Relaxed point defects in CsNbN2 (Pbca)

Each is one defect in a periodic cell, named by the atoms that it adds and removes. Nearby atoms may have rearranged, and its site needn't be the most stable one. Unless it was free, the lattice is the bulk crystal's, which may come from another functional.

One interstitial N atom (Cs32N65Nb32, charge -1), loosely relaxed in r2SCAN:
129
Lattice="12.3819 0 0 0 12.4651 0 0 0 17.5391" pbc="T T T"
N 2.696 2.923 0.241
N 6.564 9.07 0.246
N 8.925 2.869 0.29
N 0.359 9.024 0.294
Cs 1.565 0.045 1.061
Cs 7.68 0.029 1.127
Nb 4.468 3.013 1.081
Nb 10.697 3.059 1.075
Cs 1.553 6.185 1.099
Cs 7.74 6.248 1.095
Nb 4.814 9.251 1.087
Nb 10.976 9.273 1.082
N 4.806 1.317 1.878
N 11.159 1.408 1.992
N 4.376 7.587 1.996
N 10.458 7.646 2.012
N 4.456 4.443 2.43
N 10.713 4.513 2.369
N 4.872 10.708 2.371
N 11.04 10.727 2.372
Cs 7.488 3.155 3.231
Cs 1.38 3.091 3.317
Nb 4.649 6.165 3.308
Nb 10.845 6.223 3.285
Cs 1.78 9.346 3.252
Cs 7.926 9.346 3.341
Nb 4.632 12.393 3.338
Nb 10.83 12.438 3.275
N 2.786 0.087 3.939
N 9.035 0.09 4.01
N 0.263 6.44 3.999
N 6.444 6.29 4.05
N 6.067 0.929 4.503
N 12.109 0.105 4.739
N 3.339 6.321 4.748
N 9.56 6.282 4.742
N 5.646 12.073 5.109
Nb 7.686 0.041 5.42
Cs 11.065 9.332 5.449
Nb 1.538 12.442 5.434
Cs 10.609 3.083 5.455
Nb 1.531 6.231 5.461
Nb 7.76 6.176 5.486
Cs 4.858 9.298 5.521
Cs 4.411 3.18 5.587
N 7.994 10.724 6.333
N 1.245 4.527 6.363
N 7.558 4.485 6.439
N 1.731 10.758 6.401
N 1.847 1.445 6.679
N 7.482 7.635 6.73
N 8.111 1.349 6.807
N 1.25 7.652 6.76
Nb 1.385 3.066 7.642
Nb 7.919 9.325 7.626
Cs 10.789 12.426 7.624
Nb 7.619 3.007 7.708
Cs 4.656 6.239 7.693
Cs 10.84 6.23 7.67
Nb 1.711 9.297 7.689
Cs 4.547 0.032 7.795
N 9.701 9.143 8.439
N 12.042 2.809 8.508
N 3.474 9.08 8.49
N 5.877 2.803 8.56
N 2.771 3.418 8.978
N 6.56 9.673 9.01
N 8.942 3.374 9.092
N 0.399 9.611 9.1
Cs 7.736 0.012 9.85
Cs 1.535 6.262 9.843
Cs 7.741 6.296 9.81
Nb 4.828 9.448 9.849
Cs 1.476 0.07 9.854
Nb 4.488 3.195 9.872
Nb 10.712 3.203 9.88
Nb 10.986 9.46 9.852
N 11.168 4.887 10.741
N 10.537 11.135 10.743
N 4.946 4.853 10.783
N 4.35 11.087 10.79
N 4.931 7.987 11.141
N 4.359 1.768 11.196
N 10.698 1.806 11.239
N 10.934 8.011 11.165
Cs 7.521 3.166 12.017
Nb 10.802 6.286 12.05
Cs 1.788 9.412 12.012
Nb 4.628 0.049 12.08
Nb 10.851 0.052 12.075
Cs 1.348 3.178 12.078
Nb 4.651 6.295 12.057
Cs 7.954 9.409 12.053
N 2.824 6.213 12.736
N 9.006 6.068 12.783
N 0.257 12.302 12.816
N 6.44 12.403 12.792
N 5.905 6.126 13.539
N 12.109 6.174 13.489
N 3.352 12.3 13.534
N 9.541 12.343 13.504
Nb 7.745 0.068 14.233
Cs 10.601 3.184 14.246
Nb 1.537 6.318 14.198
Nb 7.72 6.29 14.235
Cs 11.068 9.408 14.236
Nb 1.553 0.027 14.26
Cs 4.46 3.133 14.257
Cs 4.847 9.363 14.268
N 1.372 1.772 15.094
N 7.593 1.8 15.105
N 1.722 8.027 15.11
N 7.942 8.035 15.073
N 1.852 4.876 15.461
N 7.424 11.127 15.544
N 8.023 4.914 15.573
N 1.229 11.116 15.598
Nb 1.38 3.228 16.396
Nb 7.593 3.22 16.446
Cs 10.834 6.29 16.435
Nb 7.899 9.453 16.416
Cs 4.64 12.458 16.448
Cs 10.809 0.044 16.466
Cs 4.621 6.217 16.465
Nb 1.689 9.43 16.462
N 5.837 3.354 17.245
N 11.992 3.41 17.193
N 9.664 9.634 17.218
N 3.453 9.592 17.259

One interstitial N atom (Cs32N65Nb32, charge -3), loosely relaxed in r2SCAN:
129
Lattice="12.3819 0 0 0 12.4651 0 0 0 17.5391" pbc="T T T"
N 2.64 2.852 0.251
N 6.652 9.154 0.263
N 8.876 2.885 0.366
N 0.434 9.088 0.352
Cs 7.708 6.261 1.022
Nb 10.995 9.226 1.035
Nb 4.83 9.416 1.025
Nb 10.687 3.009 1.076
Nb 4.421 3.086 1.078
Cs 1.556 6.194 1.112
Cs 7.768 12.36 1.2
Cs 1.853 12.44 1.268
N 11.152 1.328 1.923
N 10.526 7.525 1.868
N 4.714 11.062 1.877
N 4.805 1.516 2.042
N 4.352 4.686 2.235
N 4.412 7.879 2.224
N 10.885 10.656 2.344
N 10.827 4.423 2.413
Cs 7.446 3.309 3.18
Nb 10.872 6.186 3.239
Nb 4.612 6.289 3.311
Cs 7.995 9.112 3.276
Cs 1.813 9.36 3.296
Nb 10.896 12.387 3.253
Cs 1.311 3.039 3.366
Nb 5.008 0.043 3.525
N 0.25 6.516 4.005
N 6.395 6.239 4.088
N 6.389 11.218 4.149
N 9.227 0.175 4.208
N 3.273 12.303 4.459
N 0.043 12.44 4.47
N 6.116 1.275 4.619
N 9.538 6.303 4.64
N 3.297 6.35 4.774
Nb 7.517 12.453 5.205
Cs 10.448 3.071 5.427
Cs 11.079 9.287 5.448
Nb 1.498 6.249 5.475
Nb 7.764 6.213 5.483
Cs 4.799 9.265 5.536
Nb 1.681 12.373 5.55
Cs 4.357 3.287 5.555
N 1.207 4.517 6.319
N 7.659 4.583 6.518
N 7.517 7.757 6.636
N 1.793 1.459 6.727
N 1.65 10.776 6.661
N 7.725 10.966 6.682
N 1.211 7.64 6.808
N 7.919 1.414 6.852
Cs 10.642 12.435 7.445
Cs 4.775 0.03 7.606
Nb 1.298 3.089 7.641
Nb 7.533 3.007 7.732
Cs 10.816 6.208 7.656
Cs 4.67 6.271 7.686
Nb 7.892 9.386 7.687
Nb 1.703 9.228 7.821
N 11.907 2.852 8.404
N 9.752 9.241 8.361
N 5.703 2.884 8.498
N 3.475 8.985 8.596
N 2.625 3.457 9.042
N 8.842 3.232 9.216
N 6.59 9.479 9.178
N 0.428 9.475 9.27
Cs 1.506 0.04 9.732
Cs 7.783 0.001 9.819
Cs 7.721 6.272 9.784
Nb 4.391 3.249 9.856
Nb 10.648 3.179 9.865
Cs 1.493 6.252 9.917
Nb 4.824 9.42 9.944
Nb 10.952 9.455 9.861
N 4.882 4.94 10.724
N 11.072 4.911 10.679
N 4.389 11.149 10.749
N 10.529 11.139 10.745
N 4.354 1.827 11.209
N 10.814 1.802 11.242
N 10.729 8.007 11.165
N 4.855 8.063 11.352
Cs 7.427 3.169 12.017
Nb 10.716 6.264 12.023
Nb 10.899 0.049 12.068
Nb 4.651 0.098 12.06
Cs 1.296 3.144 12.068
Nb 4.611 6.283 12.102
Cs 1.816 9.427 12.058
Cs 7.943 9.398 12.108
N 6.471 0.013 12.766
N 8.95 5.99 12.802
N 2.793 6.136 12.783
N 0.31 12.257 12.788
N 12.073 6.148 13.426
N 3.401 12.326 13.539
N 9.588 12.407 13.507
N 5.862 5.993 13.572
Nb 1.589 0.034 14.242
Nb 7.78 0.088 14.217
Cs 10.539 3.149 14.234
Nb 1.473 6.292 14.207
Cs 11.095 9.405 14.202
Cs 4.39 3.16 14.297
Nb 7.673 6.231 14.257
Cs 4.87 9.442 14.269
N 1.359 1.794 15.039
N 7.611 1.787 15.144
N 1.601 8.022 15.07
N 7.855 7.989 15.07
N 1.766 4.892 15.531
N 7.468 11.102 15.47
N 8.033 4.899 15.62
N 1.266 11.136 15.585
Nb 1.337 3.195 16.403
Cs 10.831 6.241 16.397
Nb 1.697 9.427 16.434
Nb 7.929 9.442 16.387
Cs 10.932 0.004 16.501
Cs 4.726 0.063 16.522
Nb 7.575 3.206 16.484
Cs 4.566 6.31 16.49
N 11.924 3.34 17.144
N 3.496 9.46 17.09
N 9.746 9.553 17.106
N 5.794 3.346 17.211

One interstitial N atom (Cs32N65Nb32, charge +2, atomic moments summing to 0.7 μB), loosely relaxed in r2SCAN:
129
Lattice="12.3819 0 0 0 12.4651 0 0 0 17.5391" pbc="T T T"
N 2.731 2.777 0.221
N 6.543 9.094 0.215
N 8.811 2.563 0.336
N 0.312 9.221 0.366
Nb 10.537 2.781 1.048
N 12.088 4.52 0.959
Cs 1.877 6.507 1.028
Nb 4.47 3.083 1.088
Cs 7.708 6.235 1.089
Nb 4.836 9.295 1.12
Nb 10.915 9.309 1.133
Cs 1.548 12.427 1.12
Cs 7.723 12.248 1.17
N 10.994 4.542 1.922
N 11.178 1.296 1.992
N 10.44 7.639 2.037
N 4.946 1.474 2.056
N 4.518 7.695 2.168
N 4.894 10.812 2.337
N 4.337 4.538 2.36
N 10.84 10.673 2.511
Nb 10.947 6.214 3.202
Nb 4.643 0.009 3.311
Cs 7.435 3.004 3.322
Cs 1.414 3.103 3.322
Cs 1.762 9.385 3.309
Nb 4.672 6.179 3.368
Cs 7.874 9.208 3.394
Nb 10.795 12.391 3.381
N 0.305 6.489 3.946
N 2.832 0.093 4.02
N 9.04 0.249 4.112
N 6.478 6.144 4.074
N 9.622 5.997 4.566
N 12.124 -0.001 4.782
N 5.933 0.147 4.765
N 3.38 6.364 4.816
Nb 7.844 6.049 5.447
Cs 10.603 3.022 5.547
Nb 1.551 6.243 5.467
Cs 11.063 9.286 5.518
Cs 4.814 9.365 5.535
Nb 1.568 12.413 5.492
Nb 7.717 12.415 5.523
Cs 4.435 3.102 5.563
N 1.278 4.514 6.307
N 7.952 10.645 6.286
N 7.633 4.392 6.406
N 1.849 10.739 6.441
N 1.85 1.425 6.72
N 7.654 7.541 6.674
N 1.208 7.638 6.76
N 7.991 1.276 6.911
Nb 1.371 3.076 7.627
Nb 7.914 9.227 7.621
Cs 4.632 0.012 7.744
Cs 4.744 6.233 7.676
Cs 10.868 6.205 7.699
Nb 1.695 9.272 7.719
Cs 10.821 12.405 7.712
Nb 7.593 2.981 7.754
N 11.99 2.846 8.413
N 5.813 2.895 8.517
N 9.633 9.12 8.511
N 3.397 8.96 8.595
N 6.489 9.545 8.917
N 2.708 3.441 8.999
N 8.911 3.316 9.147
N 0.34 9.657 9.062
Cs 1.51 0.098 9.87
Nb 4.439 3.224 9.859
Nb 10.72 3.177 9.854
Cs 7.77 6.245 9.878
Cs 1.612 6.261 9.889
Nb 4.804 9.399 9.871
Nb 10.973 9.435 9.891
Cs 7.765 12.376 9.888
N 11.175 4.857 10.721
N 4.861 4.869 10.801
N 4.357 11.082 10.754
N 10.51 11.068 10.835
N 4.364 1.752 11.135
N 10.821 1.748 11.17
N 4.99 8.014 11.226
N 11.022 7.977 11.183
Nb 4.61 0.053 12.039
Cs 7.502 3.12 11.992
Nb 10.876 6.24 12.048
Cs 1.775 9.41 12.001
Nb 10.851 0.042 12.094
Cs 1.355 3.206 12.084
Nb 4.705 6.304 12.101
Cs 7.919 9.34 12.1
N 6.418 12.392 12.75
N 9.106 6.026 12.838
N 2.921 6.298 12.891
N 0.225 12.247 12.904
N 9.497 0.026 13.494
N 6.021 6.024 13.511
N 12.207 6.048 13.461
N 3.32 12.388 13.512
Cs 11.071 9.404 14.133
Nb 7.689 0.065 14.203
Cs 4.477 3.14 14.215
Cs 10.588 3.171 14.201
Nb 1.549 0.072 14.281
Nb 7.804 6.193 14.267
Nb 1.569 6.307 14.268
Cs 4.78 9.439 14.266
N 1.241 1.843 15.142
N 7.387 1.763 15.131
N 7.987 7.926 15.141
N 1.564 8.009 15.208
N 7.44 11.042 15.434
N 8.126 4.789 15.601
N 1.953 4.868 15.567
N 1.324 11.16 15.624
Nb 1.441 3.244 16.427
Cs 4.747 6.315 16.362
Cs 10.851 6.458 16.392
Nb 7.896 9.413 16.392
Cs 10.8 12.372 16.359
Cs 4.657 0.009 16.5
Nb 7.533 3.15 16.454
Nb 1.655 9.461 16.506
N 5.807 3.467 17.261
N 3.409 9.495 17.341
N 9.633 9.647 17.251
N 11.972 3.614 17.408

One interstitial N atom (Cs32N65Nb32, charge -2, atomic moments summing to 0.7 μB), loosely relaxed in r2SCAN:
129
Lattice="12.3819 0 0 0 12.4651 0 0 0 17.5391" pbc="T T T"
N 2.622 2.872 0.273
N 6.629 9.168 0.289
N 8.839 2.896 0.393
N 0.411 9.141 0.353
Nb 10.974 9.254 1.049
Nb 4.809 9.356 1.035
Nb 10.664 3.03 1.071
Nb 4.396 3.112 1.067
Cs 1.558 6.227 1.103
Cs 7.704 6.217 1.076
Cs 7.824 12.329 1.223
Cs 1.719 12.448 1.22
N 11.155 1.363 1.924
N 10.518 7.557 1.895
N 4.627 10.977 1.972
N 4.802 1.526 2.059
N 4.337 4.664 2.25
N 4.413 7.823 2.208
N 10.805 4.454 2.395
N 10.835 10.679 2.359
Nb 10.876 6.203 3.245
Cs 7.42 3.158 3.28
Nb 4.622 6.262 3.329
Cs 7.969 9.12 3.294
Cs 1.799 9.368 3.295
Nb 10.894 12.421 3.254
Nb 4.852 0.038 3.377
Cs 1.314 3.06 3.362
N 0.266 6.498 4.002
N 6.517 11.473 3.968
N 6.42 6.219 4.073
N 9.29 0.265 4.278
N 3.13 12.285 4.309
N 0.003 -0.001 4.491
N 9.551 6.318 4.663
N 5.935 0.981 4.833
N 3.327 6.364 4.791
Nb 7.661 12.443 5.342
Cs 10.493 3.088 5.434
Cs 11.092 9.294 5.442
Nb 7.776 6.216 5.476
Nb 1.515 6.25 5.476
Cs 4.847 9.363 5.466
Nb 1.647 12.38 5.524
Cs 4.362 3.283 5.55
N 1.227 4.524 6.326
N 7.657 4.597 6.523
N 7.494 7.749 6.641
N 1.627 10.765 6.612
N 7.843 10.913 6.615
N 1.817 1.464 6.705
N 7.964 1.463 6.778
N 1.219 7.634 6.81
Cs 10.761 12.443 7.493
Cs 4.727 0.038 7.6
Nb 1.318 3.083 7.635
Nb 7.554 3.04 7.726
Cs 10.829 6.199 7.653
Cs 4.681 6.288 7.661
Nb 7.923 9.337 7.696
Nb 1.709 9.24 7.796
N 11.932 2.846 8.418
N 9.749 9.152 8.397
N 5.738 2.894 8.48
N 3.503 9.039 8.535
N 2.649 3.442 9.029
N 8.858 3.244 9.198
N 6.619 9.501 9.158
N 0.438 9.491 9.253
Cs 1.542 0.042 9.76
Cs 7.778 0.012 9.806
Nb 4.41 3.248 9.843
Cs 7.72 6.264 9.811
Nb 10.665 3.179 9.868
Cs 1.514 6.248 9.901
Nb 4.834 9.434 9.913
Nb 10.976 9.442 9.879
N 4.874 4.93 10.728
N 11.079 4.906 10.687
N 10.533 11.133 10.738
N 4.402 11.136 10.759
N 4.372 1.818 11.179
N 10.8 1.795 11.236
N 10.809 8.017 11.205
N 4.838 8.053 11.294
Cs 7.433 3.15 12.019
Nb 10.735 6.261 12.039
Nb 10.897 0.043 12.069
Nb 4.666 0.102 12.052
Cs 1.301 3.152 12.063
Nb 4.603 6.29 12.09
Cs 1.812 9.42 12.057
Cs 7.953 9.401 12.104
N 6.484 0.019 12.753
N 8.958 6.018 12.801
N 2.793 6.152 12.796
N 0.305 12.259 12.802
N 5.868 6.014 13.548
N 12.067 6.105 13.452
N 3.405 12.356 13.526
N 9.584 12.398 13.507
Nb 1.599 0.048 14.243
Nb 7.775 0.073 14.218
Cs 10.535 3.156 14.227
Nb 1.464 6.289 14.217
Cs 11.074 9.406 14.22
Cs 4.395 3.139 14.298
Nb 7.673 6.223 14.255
Cs 4.853 9.447 14.259
N 1.36 1.802 15.054
N 1.554 8.023 15.081
N 7.846 7.959 15.112
N 7.597 1.753 15.18
N 7.443 11.065 15.443
N 1.773 4.898 15.545
N 8.019 4.86 15.595
N 1.312 11.146 15.592
Nb 1.321 3.21 16.406
Cs 10.81 6.258 16.416
Nb 1.687 9.428 16.436
Nb 7.909 9.432 16.399
Cs 4.735 0.039 16.537
Cs 10.91 0.023 16.471
Nb 7.552 3.193 16.493
Cs 4.588 6.314 16.454
N 11.902 3.35 17.131
N 3.491 9.409 17.105
N 9.716 9.575 17.126
N 5.755 3.364 17.207

One interstitial Cs atom (Cs33N64Nb32, charge +1), loosely relaxed in r2SCAN:
129
Lattice="12.3819 0 0 0 12.4651 0 0 0 17.5391" pbc="T T T"
N 2.773 2.846 0.039
N 0.236 9.641 0.032
N 6.412 8.919 0.087
N 9.019 2.55 0.237
Cs 1.914 7.165 0.434
Nb 10.979 9.353 1.028
Cs 7.849 12.285 1.024
Cs 1.631 0.04 1.082
Nb 10.682 3.021 1.1
Nb 4.368 3.115 1.109
Nb 4.827 9.478 1.055
Cs 7.612 6.212 1.236
N 4.255 4.849 1.997
N 11.175 7.696 2.055
N 5.21 11.068 2.112
N 10.402 4.62 2.205
Cs 1.11 4.67 2.172
N 4.339 8.009 2.24
N 10.648 10.88 2.177
N 11.327 1.567 2.251
N 4.39 1.68 2.44
Cs 7.576 2.974 3.168
Nb 4.377 6.339 3.251
Nb 10.649 6.258 3.263
Cs 7.851 9.427 3.297
Nb 10.882 12.442 3.306
Nb 4.707 0.003 3.376
Cs 1.557 9.2 3.355
Cs 1.661 2.165 3.965
N 9.221 0.284 4.244
N 9.015 6.705 4.178
N 5.951 6.179 4.378
N 2.801 6.336 4.374
N 3.104 11.977 4.38
N 12.043 6.014 4.61
N 12.317 12.114 4.587
N 6.108 0.348 4.662
Cs 10.691 3.093 5.412
Cs 4.708 3.29 5.442
Nb 7.591 6.205 5.409
Nb 7.805 0.024 5.545
Cs 4.712 9.337 5.524
Cs 10.914 9.26 5.507
Nb 1.334 5.938 5.597
Nb 1.585 11.981 5.62
N 7.862 4.429 6.176
N 1.554 4.123 6.264
N 7.836 10.674 6.255
N 1.559 10.294 6.493
N 7.439 7.547 6.809
N 1.705 1.026 6.871
N 8.054 1.326 6.967
N 1.28 7.2 7.067
Nb 7.7 3.126 7.63
Nb 7.817 9.282 7.62
Cs 4.756 0.076 7.691
Nb 1.428 2.789 7.681
Cs 4.575 6.224 7.663
Cs 10.649 6.187 7.718
Cs 10.879 12.397 7.68
Nb 1.617 8.936 7.876
N 5.889 3.165 8.33
N 9.586 9.201 8.422
N 12.038 2.798 8.474
N 3.379 8.892 8.68
N 2.784 3.081 9.037
N 8.972 3.56 9.031
N 6.463 9.673 8.963
N 0.292 9.291 9.241
Nb 4.578 3.187 9.772
Nb 10.7 3.185 9.845
Cs 1.618 12.312 9.84
Cs 7.823 12.459 9.85
Cs 7.671 6.305 9.932
Nb 10.846 9.334 9.902
Nb 4.799 9.387 9.925
Cs 1.56 6.09 9.963
N 4.732 4.872 10.722
N 11.252 4.772 10.828
N 4.312 11.034 10.836
N 10.554 11.01 10.84
N 4.879 1.69 10.972
N 10.507 1.694 11.08
N 10.545 7.865 11.132
N 5.064 7.993 11.264
Cs 1.394 3.188 11.942
Nb 10.849 0.043 12.044
Nb 4.773 0.057 12.009
Cs 7.58 3.084 12.007
Cs 1.715 9.43 12.037
Nb 10.794 6.191 12.08
Nb 4.696 6.262 12.079
Cs 7.888 9.375 12.108
N 0.318 0.018 12.658
N 6.514 12.213 12.819
N 2.948 6.267 12.924
N 9.141 5.741 12.987
N 3.418 0.261 13.394
N 6.036 5.847 13.426
N 12.207 6.373 13.404
N 9.622 12.391 13.558
Nb 1.604 0.347 14.073
Cs 10.609 3.106 14.225
Cs 4.488 3.169 14.215
Cs 4.818 9.433 14.229
Cs 10.973 9.366 14.246
Nb 7.803 0.004 14.253
Nb 7.756 6.106 14.285
Nb 1.558 6.495 14.253
N 1.296 2.114 14.835
N 7.862 7.935 14.958
N 7.501 1.738 15.101
N 1.709 8.282 15.052
N 1.414 11.483 15.463
N 7.559 11.04 15.553
N 1.727 5.166 15.68
N 7.931 4.842 15.769
Nb 1.364 3.357 16.322
Nb 1.702 9.801 16.302
Cs 4.707 0.149 16.397
Cs 4.881 6.161 16.364
Nb 7.841 9.286 16.352
Cs 10.938 0.011 16.456
Nb 7.615 3.066 16.515
Cs 10.784 6.221 16.49
N 12.032 3.36 17.257
N 9.542 9.224 17.281
N 3.38 9.826 17.317
N 5.933 3.092 17.486

N in place of one Cs atom (Cs31N65Nb32, charge +2), loosely relaxed in r2SCAN:
128
Lattice="12.3819 0 0 0 12.4651 0 0 0 17.5391" pbc="T T T"
N 0.309 9.091 0.249
N 2.704 2.944 0.28
N 8.875 2.931 0.416
N 6.56 9.366 0.412
Nb 4.512 2.995 0.997
Cs 7.779 6.206 1.016
Cs 1.553 12.368 1.005
Cs 1.598 6.185 1.09
Nb 4.764 9.298 1.149
Nb 10.966 9.361 1.1
Nb 10.653 3.132 1.171
Cs 7.739 12.459 1.161
N 4.885 1.299 1.868
N 4.464 7.572 1.986
N 10.478 7.723 2.049
N 11.148 1.489 2.092
N 4.671 4.438 2.296
N 11.147 10.806 2.397
N 10.578 4.588 2.461
N 4.554 10.677 2.51
Cs 1.343 3.067 3.203
Nb 4.76 6.125 3.245
Nb 10.886 0.022 3.337
Cs 7.505 3.12 3.301
Nb 10.829 6.305 3.328
Cs 1.672 9.348 3.292
Cs 7.955 9.317 3.307
Nb 4.553 12.46 3.269
N 9.076 0.1 4.043
N 6.532 6.276 4.041
N 0.304 6.404 3.962
N 2.828 0.358 4.117
N 5.956 0.152 4.602
N 3.382 6.133 4.633
N 12.156 0.199 4.825
N 9.606 6.481 4.843
Nb 7.708 0.002 5.415
Cs 4.407 3.074 5.397
Cs 10.545 3.213 5.436
Nb 1.602 6.161 5.364
Cs 4.803 9.287 5.368
Nb 1.562 0.047 5.546
Nb 7.793 6.254 5.52
Cs 11.023 9.373 5.557
N 1.293 4.423 6.316
N 1.839 10.76 6.309
N 7.826 10.763 6.336
N 7.646 4.553 6.487
N 1.508 7.633 6.613
N 7.945 1.46 6.697
N 7.298 7.683 6.744
N 1.851 1.42 6.985
Cs 10.738 0.082 7.646
Nb 1.746 9.29 7.602
Nb 7.8 9.331 7.648
Nb 1.27 3.096 7.662
Nb 7.502 3.051 7.68
Cs 4.594 6.409 7.704
Cs 4.702 12.349 7.666
Cs 11.265 6.324 7.893
N 5.618 2.897 8.352
N 9.57 9.129 8.415
N 11.945 2.953 8.464
N 3.414 9.251 8.591
N 0.258 9.543 8.826
N 6.522 9.733 9.062
N 8.76 3.188 9.158
N 2.509 4.162 9.247
Nb 10.929 9.48 9.75
N 2.224 5.175 9.75
Cs 7.859 6.266 9.755
Cs 7.74 0.045 9.948
Nb 10.557 3.193 9.889
Nb 4.52 3.261 9.857
Nb 4.817 9.435 9.936
Cs 1.542 12.222 9.916
N 10.622 11.206 10.584
N 10.827 4.885 10.743
N 4.204 1.703 10.889
N 5.259 4.661 10.883
N 4.94 7.854 11.068
N 10.944 8.064 11.093
N 4.409 10.97 11.053
N 10.662 1.837 11.257
Cs 1.676 8.725 11.631
Nb 10.83 0.043 12.012
Nb 10.822 6.365 12.025
Nb 4.587 0.133 12.084
Nb 4.775 6.2 12.063
Cs 7.938 9.321 12.101
Cs 1.245 3.086 12.196
Cs 7.645 3.213 12.208
N 6.359 0.27 12.823
N 3.018 6.036 12.844
N 0.203 12.346 12.819
N 9.145 6.359 12.982
N 12.262 6.209 13.319
N 9.452 12.188 13.339
N 3.315 0.143 13.528
N 6.009 6.224 13.531
Cs 4.655 9.37 14.122
Nb 1.608 6.143 14.196
Cs 11.076 9.448 14.226
Nb 7.734 12.442 14.2
Cs 4.466 3.146 14.283
Cs 10.687 3.231 14.29
Nb 1.508 12.416 14.257
Nb 7.778 6.266 14.36
N 1.734 4.531 15.248
N 7.841 1.542 15.337
N 1.353 10.814 15.312
N 7.33 10.879 15.273
N 1.135 1.457 15.437
N 8.08 4.665 15.403
N 1.822 7.676 15.363
N 7.907 7.776 15.556
Cs 4.642 6.274 16.437
Cs 10.914 6.366 16.419
Nb 1.715 9.282 16.449
Cs 4.717 12.389 16.403
Cs 10.763 0.134 16.452
Nb 1.301 3.093 16.476
Nb 7.63 3.101 16.469
Nb 7.862 9.464 16.513
N 5.793 3.242 17.093
N 11.978 3.498 17.323
N 3.439 9.556 17.289
N 9.617 9.801 17.295

N in place of one Cs atom (Cs31N65Nb32, charge -2), loosely relaxed in r2SCAN:
128
Lattice="12.3819 0 0 0 12.4651 0 0 0 17.5391" pbc="T T T"
N 2.837 3.013 0.106
N 9.022 2.794 0.168
N 0.35 8.992 0.235
N 6.563 9.035 0.273
Cs 1.59 0.008 0.973
Nb 4.551 3.047 1.016
Cs 7.568 6.147 1.026
Nb 4.777 9.212 1.023
Cs 7.729 12.463 1.04
Nb 10.727 3.058 1.07
Cs 1.488 6.19 1.124
Nb 11.032 9.298 1.123
N 4.879 1.316 1.853
N 4.338 7.55 1.935
N 11.248 1.405 1.96
N 10.523 7.674 2.075
N 4.759 10.683 2.311
N 4.524 4.419 2.4
N 10.54 4.499 2.371
N 11.263 10.743 2.411
Nb 4.623 12.405 3.215
Cs 1.5 3.087 3.294
Cs 7.526 3.066 3.299
Nb 4.648 6.157 3.26
Nb 10.796 6.191 3.308
Cs 7.868 9.287 3.25
Cs 1.817 9.354 3.318
Nb 10.907 12.462 3.255
N 9.052 0.08 3.845
N 2.819 0.084 3.941
N 0.227 6.243 4.016
N 6.432 6.338 4.026
N 5.983 0.114 4.607
N 3.302 6.279 4.655
N 12.099 0.25 4.773
N 9.545 6.35 4.778
Nb 7.796 12.414 5.326
Nb 1.547 0.057 5.42
Cs 11.019 9.317 5.434
Cs 10.76 3.167 5.518
Nb 1.531 6.224 5.46
Nb 7.734 6.192 5.479
Cs 4.797 9.013 5.657
Cs 4.533 3.435 5.762
N 8.046 10.704 6.213
N 7.573 4.469 6.365
N 1.718 10.863 6.405
N 1.296 4.609 6.529
N 8.163 1.372 6.6
N 1.932 1.515 6.63
N 1.252 7.777 6.593
N 7.443 7.646 6.722
Cs 4.685 12.435 7.528
Nb 7.742 2.981 7.61
Nb 7.906 9.325 7.586
Nb 1.668 9.368 7.641
Cs 10.862 0 7.702
Nb 1.512 3.07 7.715
Cs 10.98 6.256 7.88
N 9.619 9.112 8.479
N 3.4 9.174 8.504
N 6.094 2.701 8.59
N 12.29 2.756 8.753
N 2.998 3.331 8.934
N 9.182 3.33 8.866
N 6.518 9.802 8.857
N 0.312 9.649 9.005
Cs 2.302 6.294 9.392
Cs 7.519 6.178 9.531
Nb 4.845 9.429 9.795
Cs 1.658 12.463 9.842
Cs 7.744 0.044 9.852
Nb 4.687 3.123 9.88
Nb 10.788 3.156 9.942
Nb 10.954 9.437 9.86
N 10.483 11.087 10.767
N 5.136 4.706 10.893
N 11.07 4.784 10.949
N 4.364 10.981 10.867
N 5.072 7.902 10.962
N 4.517 1.661 11.156
N 10.567 1.721 11.231
N 10.959 7.996 11.167
Cs 1.753 9.279 11.941
Cs 7.945 9.323 11.946
Cs 1.499 3.208 11.954
Nb 10.852 0.002 12.082
Cs 7.694 3.169 12.056
Nb 4.794 6.272 12.053
Nb 10.683 6.308 12.105
Nb 4.692 12.441 12.096
N 1.641 6.223 12.257
N 2.975 6.23 12.55
N 8.799 6.227 12.557
N 0.303 12.302 12.727
N 6.51 12.261 12.779
N 9.602 12.293 13.566
N 3.398 12.388 13.558
N 5.893 6.252 13.7
N 11.614 6.251 13.84
Nb 1.133 6.284 14.146
Cs 4.517 3.11 14.195
Cs 10.741 3.149 14.219
Nb 7.748 6.301 14.206
Cs 4.866 9.349 14.191
Nb 7.778 12.448 14.232
Nb 1.558 12.46 14.212
Cs 11.015 9.397 14.261
N 1.658 7.972 15.028
N 7.521 1.709 15.099
N 1.252 1.645 15.185
N 1.729 4.706 15.184
N 8.091 7.959 15.192
N 8.142 4.774 15.371
N 1.241 11.039 15.501
N 7.429 11.05 15.541
Nb 1.388 3.207 16.341
Cs 4.359 6.196 16.31
Cs 10.867 0.04 16.446
Nb 7.658 3.178 16.363
Nb 1.679 9.358 16.372
Cs 4.683 12.424 16.415
Nb 7.927 9.417 16.469
Cs 10.658 6.264 16.65
N 3.477 9.493 17.136
N 5.941 3.438 17.25
N 12.087 3.491 17.292
N 9.639 9.717 17.357
